Relaxed structures from a DFT study of HN(CH3)2 adsorbed on Si-terminated HfSi(210) (axes b < c < a)

They can include metastable forms and reference structures, such as a clean host or a free molecule. Learned potentials proposed many of the starting structures, and made any amorphous part.

A slab (C2H7Hf24NSi24), relaxed in rev-vdW-DF2 with the first 20 atoms held:
58
Lattice="11.48 0 0 -4.7718 9.3161 0 0 0 22.5" pbc="T T F"
Si 0.788 1.233 6
Si 4.815 4.577 6
Si -1.598 5.891 6
Si 2.429 9.235 6
Hf 9.566 1.217 6.156
Hf 3.223 2.393 6.156
Hf 7.18 5.875 6.156
Hf 0.837 7.051 6.156
Hf 6.514 2.595 6.669
Hf 0.172 3.771 6.669
Hf 4.129 7.253 6.669
Hf -2.214 8.428 6.669
Si 4.923 0.411 6.825
Si 8.95 3.754 6.825
Si 2.537 5.069 6.825
Si 6.564 8.412 6.825
Si 2.329 3.303 8.543
Si 7.395 4.618 8.543
Si -0.057 7.961 8.543
Si 5.009 9.276 8.543
Hf 4.687 4.616 8.745
Hf 0.737 1.11 8.763
Hf -1.648 5.767 8.759
Hf 2.301 9.27 8.762
Hf 4.029 1.344 9.244
Hf 1.647 5.996 9.241
Hf 6.788 7.141 9.25
Hf 9.177 2.485 9.255
Si 0.075 3.758 9.347
Si -2.309 8.419 9.348
Si 6.453 2.531 9.354
Si 4.067 7.182 9.392
Hf 2.23 3.338 11.175
Hf 7.373 4.535 11.182
Hf -0.148 8.002 11.179
Hf 4.98 9.194 11.188
Si 4.941 3.331 11.318
Si -2.53 6.742 11.345
Si -0.152 2.078 11.361
Si 2.565 7.98 11.355
Hf 1.597 0.097 11.622
Hf 6.74 1.245 11.617
Hf -0.807 4.743 11.619
Hf 4.362 5.897 11.776
Si 1.566 5.856 12.037
Si 6.675 7.224 12.046
Si 3.995 1.203 12.068
Si 9.03 2.546 12.075
N 4.279 5.669 14.146
H 3.41 5.12 14.201
H 5.44 3.906 14.307
H 3.179 7.457 14.429
H 6.307 5.421 14.673
H 4.932 7.583 14.749
C 5.355 4.885 14.795
C 4.046 6.943 14.865
H 5.146 4.749 15.871
H 3.866 6.761 15.938

A slab (C2H7Hf24NSi24), relaxed in rev-vdW-DF2 with the first 20 atoms held:
58
Lattice="11.48 0 0 -4.7718 9.3161 0 0 0 22.5" pbc="T T F"
Si 0.788 1.233 6
Si 4.815 4.577 6
Si -1.598 5.891 6
Si 2.429 9.235 6
Hf 9.566 1.217 6.156
Hf 3.223 2.393 6.156
Hf 7.18 5.875 6.156
Hf 0.837 7.051 6.156
Hf 6.514 2.595 6.669
Hf 0.172 3.771 6.669
Hf 4.129 7.253 6.669
Hf -2.214 8.428 6.669
Si 4.923 0.411 6.825
Si 8.95 3.754 6.825
Si 2.537 5.069 6.825
Si 6.564 8.412 6.825
Si 2.329 3.303 8.543
Si 7.395 4.618 8.543
Si -0.057 7.961 8.543
Si 5.009 9.276 8.543
Hf 4.686 4.617 8.746
Hf 0.737 1.111 8.762
Hf -1.647 5.768 8.758
Hf 2.301 9.272 8.762
Hf 4.029 1.344 9.241
Hf 1.646 5.997 9.239
Hf 9.177 2.485 9.255
Si 0.076 3.759 9.347
Hf 6.786 7.14 9.252
Si -2.31 8.419 9.348
Si 6.452 2.532 9.355
Si 4.066 7.183 9.394
Hf 2.233 3.341 11.174
Hf 7.374 4.536 11.185
Hf -0.147 8.002 11.178
Hf 4.98 9.196 11.188
Si 4.943 3.334 11.322
Si -2.527 6.743 11.343
Si -0.151 2.079 11.361
Si 2.564 7.983 11.353
Hf 1.599 0.099 11.622
Hf 6.742 1.248 11.62
Hf -0.804 4.745 11.618
Hf 4.352 5.898 11.78
Si 1.572 5.857 12.039
Si 6.678 7.229 12.042
Si 3.997 1.202 12.062
Si 9.033 2.549 12.075
N 4.429 5.787 14.165
H 4.449 3.675 14.348
H 5.452 5.823 14.272
H 4.314 7.886 14.429
H 2.869 4.447 14.633
H 2.782 7.004 14.671
C 3.95 4.54 14.804
C 3.866 6.974 14.847
H 4.148 4.556 15.89
H 4.059 6.932 15.933

A slab (C2H7Hf24NSi24), relaxed in rev-vdW-DF2 with the first 20 atoms held:
58
Lattice="11.48 0 0 -4.7718 9.3161 0 0 0 22.5" pbc="T T F"
Si 0.788 1.233 6
Si 4.815 4.577 6
Si -1.598 5.891 6
Si 2.429 9.235 6
Hf 9.566 1.217 6.156
Hf 3.223 2.393 6.156
Hf 7.18 5.875 6.156
Hf 0.837 7.051 6.156
Hf 6.514 2.595 6.669
Hf 0.172 3.771 6.669
Hf 4.129 7.253 6.669
Hf -2.214 8.428 6.669
Si 4.923 0.411 6.825
Si 8.95 3.754 6.825
Si 2.537 5.069 6.825
Si 6.564 8.412 6.825
Si 2.329 3.303 8.543
Si 7.395 4.618 8.543
Si -0.057 7.961 8.543
Si 5.009 9.276 8.543
Hf 2.3 9.275 8.746
Hf 0.739 1.11 8.758
Hf 4.687 4.614 8.762
Hf -1.649 5.769 8.762
Hf 4.032 1.339 9.239
Hf 1.643 6.002 9.241
Hf 9.172 2.482 9.252
Si 0.076 3.761 9.348
Hf 6.791 7.143 9.255
Si -2.31 8.417 9.347
Si 6.451 2.525 9.394
Si 4.067 7.19 9.355
Hf 2.239 3.344 11.178
Hf 7.366 4.538 11.188
Hf -0.153 7.999 11.174
Hf 4.988 9.194 11.185
Si -0.141 2.085 11.343
Si 2.557 7.992 11.322
Si 4.95 3.325 11.353
Si -2.536 6.737 11.36
Hf 1.583 0.087 11.618
Hf -0.787 4.757 11.622
Hf 4.356 5.906 11.62
Hf 6.738 1.24 11.779
Si 3.959 1.199 12.039
Si 9.064 2.572 12.041
Si 1.611 5.86 12.062
Si 6.647 7.207 12.075
N 6.819 1.135 14.165
H 7.841 1.192 14.271
H 6.661 3.231 14.428
H 2.112 8.34 14.35
H 0.515 9.078 14.632
H 5.148 2.318 14.675
C 6.233 2.311 14.848
C 1.594 9.194 14.804
H 6.431 2.274 15.933
H 1.79 9.216 15.891
